Relaxed structures from a DFT study of Ca on Rh's site at the coherent twin boundary on (111) in Rh (Fm-3m)

They can include metastable forms and reference structures, such as a clean host or a free molecule. Learned potentials proposed many of the starting structures, and made any amorphous part.

A guest at one site (CaRh191), relaxed in r2SCAN:
192
Lattice="8.0634 -4.6554 0 0 9.3109 0 0 0 35.1183" pbc="T T T"
Rh 4.032 -2.328 -0.002
Rh 6.693 -2.283 -0.002
Ca 0 0 -0.002
Rh 2.74 0 -0.002
Rh 5.376 0 -0.002
Rh 4.032 2.328 -0.002
Rh 6.693 2.283 -0.002
Rh 1.37 2.373 -0.002
Rh 0 4.655 -0.002
Rh 2.688 4.655 -0.002
Rh 5.324 4.655 -0.002
Rh 1.37 6.938 -0.002
Rh 5.392 -3.113 2.188
Rh 4.036 -0.78 2.205
Rh 6.721 -0.77 2.205
Rh 2.671 1.542 2.188
Rh 5.37 1.55 2.205
Rh 1.343 3.885 2.205
Rh 4.027 3.876 2.205
Rh 0 6.226 2.188
Rh 2.693 6.205 2.205
Rh 1.376 -0.794 2.259
Rh 0 1.589 2.259
Rh 6.687 3.861 2.259
Rh 6.719 -3.879 4.409
Rh 2.705 -1.562 4.431
Rh 5.382 -1.553 4.4
Rh 1.345 0.776 4.409
Rh 4.028 0.771 4.4
Rh 6.717 0.782 4.4
Rh 0 3.124 4.431
Rh 2.681 3.103 4.4
Rh 5.358 3.094 4.431
Rh 1.346 5.437 4.4
Rh 4.036 5.426 4.4
Rh 0 7.758 4.409
Rh 4.032 -2.328 6.588
Rh 6.718 -2.328 6.597
Rh 0 0 6.59
Rh 2.688 0.001 6.597
Rh 5.376 0 6.59
Rh 1.345 2.327 6.597
Rh 4.031 2.327 6.588
Rh 6.721 2.327 6.597
Rh 0 4.656 6.588
Rh 2.688 4.655 6.59
Rh 5.376 4.657 6.597
Rh 1.343 6.982 6.597
Rh 5.377 -3.104 8.788
Rh 1.344 -0.776 8.79
Rh 4.033 -0.777 8.79
Rh 6.719 -0.775 8.79
Rh 0 1.552 8.79
Rh 2.687 1.551 8.788
Rh 5.374 1.551 8.79
Rh 1.344 3.881 8.79
Rh 4.031 3.879 8.79
Rh 6.72 3.88 8.79
Rh 0 6.208 8.788
Rh 2.689 6.207 8.79
Rh 4.032 -2.328 10.986
Rh 6.72 -2.327 10.987
Rh 0 0 10.986
Rh 2.688 -0.001 10.987
Rh 5.376 0 10.985
Rh 1.344 2.328 10.987
Rh 4.031 2.328 10.986
Rh 6.719 2.328 10.987
Rh 0 4.656 10.986
Rh 2.688 4.655 10.985
Rh 5.375 4.655 10.987
Rh 1.345 6.983 10.987
Rh 6.72 -3.88 13.171
Rh 2.688 -1.552 13.171
Rh 5.375 -1.552 13.171
Rh 1.344 0.776 13.171
Rh 4.032 0.776 13.171
Rh 6.72 0.776 13.171
Rh 0 3.104 13.171
Rh 2.688 3.104 13.171
Rh 5.376 3.104 13.171
Rh 1.344 5.431 13.171
Rh 4.031 5.431 13.171
Rh 0 7.759 13.171
Rh 5.376 -3.104 15.365
Rh 1.344 -0.776 15.364
Rh 4.032 -0.776 15.364
Rh 6.72 -0.776 15.364
Rh 0 1.552 15.364
Rh 2.688 1.552 15.365
Rh 5.375 1.552 15.364
Rh 1.344 3.88 15.364
Rh 4.032 3.879 15.364
Rh 6.719 3.879 15.364
Rh 0 6.207 15.365
Rh 2.688 6.207 15.364
Rh 4.032 -2.328 17.557
Rh 6.72 -2.328 17.557
Rh 0 0 17.557
Rh 2.688 0 17.557
Rh 5.376 0 17.557
Rh 1.344 2.328 17.557
Rh 4.032 2.328 17.557
Rh 6.72 2.328 17.557
Rh 0 4.655 17.557
Rh 2.688 4.655 17.557
Rh 5.376 4.655 17.557
Rh 1.344 6.983 17.557
Rh 6.719 -3.879 19.749
Rh 2.688 -1.552 19.749
Rh 5.375 -1.552 19.749
Rh 1.344 0.776 19.749
Rh 4.032 0.776 19.749
Rh 6.72 0.776 19.749
Rh 0 3.103 19.749
Rh 2.688 3.103 19.749
Rh 5.376 3.104 19.749
Rh 1.344 5.431 19.749
Rh 4.032 5.432 19.749
Rh 0 7.759 19.749
Rh 5.376 -3.104 21.942
Rh 1.344 -0.776 21.943
Rh 4.032 -0.776 21.943
Rh 6.72 -0.776 21.943
Rh 0 1.552 21.943
Rh 2.688 1.552 21.942
Rh 5.375 1.552 21.943
Rh 1.344 3.88 21.943
Rh 4.031 3.879 21.943
Rh 6.72 3.88 21.943
Rh 0 6.207 21.942
Rh 2.688 6.207 21.943
Rh 4.031 -2.328 24.127
Rh 6.719 -2.328 24.126
Rh 0 0 24.128
Rh 2.688 0.001 24.126
Rh 5.376 0 24.128
Rh 1.345 2.328 24.126
Rh 4.032 2.328 24.127
Rh 6.72 2.327 24.126
Rh 0 4.655 24.127
Rh 2.688 4.655 24.128
Rh 5.375 4.656 24.126
Rh 1.344 6.983 24.126
Rh 6.72 -3.88 26.324
Rh 2.687 -1.551 26.326
Rh 5.374 -1.551 26.324
Rh 1.344 0.776 26.324
Rh 4.033 0.777 26.324
Rh 6.719 0.775 26.324
Rh 0 3.102 26.326
Rh 2.689 3.104 26.324
Rh 5.377 3.104 26.326
Rh 1.344 5.43 26.324
Rh 4.031 5.432 26.324
Rh 0 7.759 26.324
Rh 4.031 -2.327 28.526
Rh 6.721 -2.327 28.517
Rh 0 0 28.524
Rh 2.688 -0.001 28.517
Rh 5.376 0 28.524
Rh 1.343 2.328 28.517
Rh 4.032 2.328 28.526
Rh 6.718 2.328 28.517
Rh 0 4.655 28.526
Rh 2.688 4.655 28.524
Rh 5.376 4.654 28.517
Rh 1.345 6.984 28.517
Rh 5.358 -3.094 30.682
Rh 1.345 -0.776 30.705
Rh 4.028 -0.771 30.714
Rh 6.717 -0.782 30.714
Rh 0 1.553 30.705
Rh 2.705 1.562 30.682
Rh 5.382 1.553 30.714
Rh 1.346 3.874 30.714
Rh 4.036 3.885 30.714
Rh 6.719 3.879 30.705
Rh 0 6.187 30.682
Rh 2.681 6.208 30.714
Rh 6.687 -3.861 32.855
Rh 2.671 -1.542 32.926
Rh 5.37 -1.55 32.909
Rh 1.376 0.794 32.855
Rh 4.036 0.78 32.909
Rh 6.721 0.77 32.909
Rh 0 3.085 32.926
Rh 2.693 3.105 32.909
Rh 5.392 3.113 32.926
Rh 1.343 5.426 32.909
Rh 4.027 5.435 32.909
Rh 0 7.722 32.855
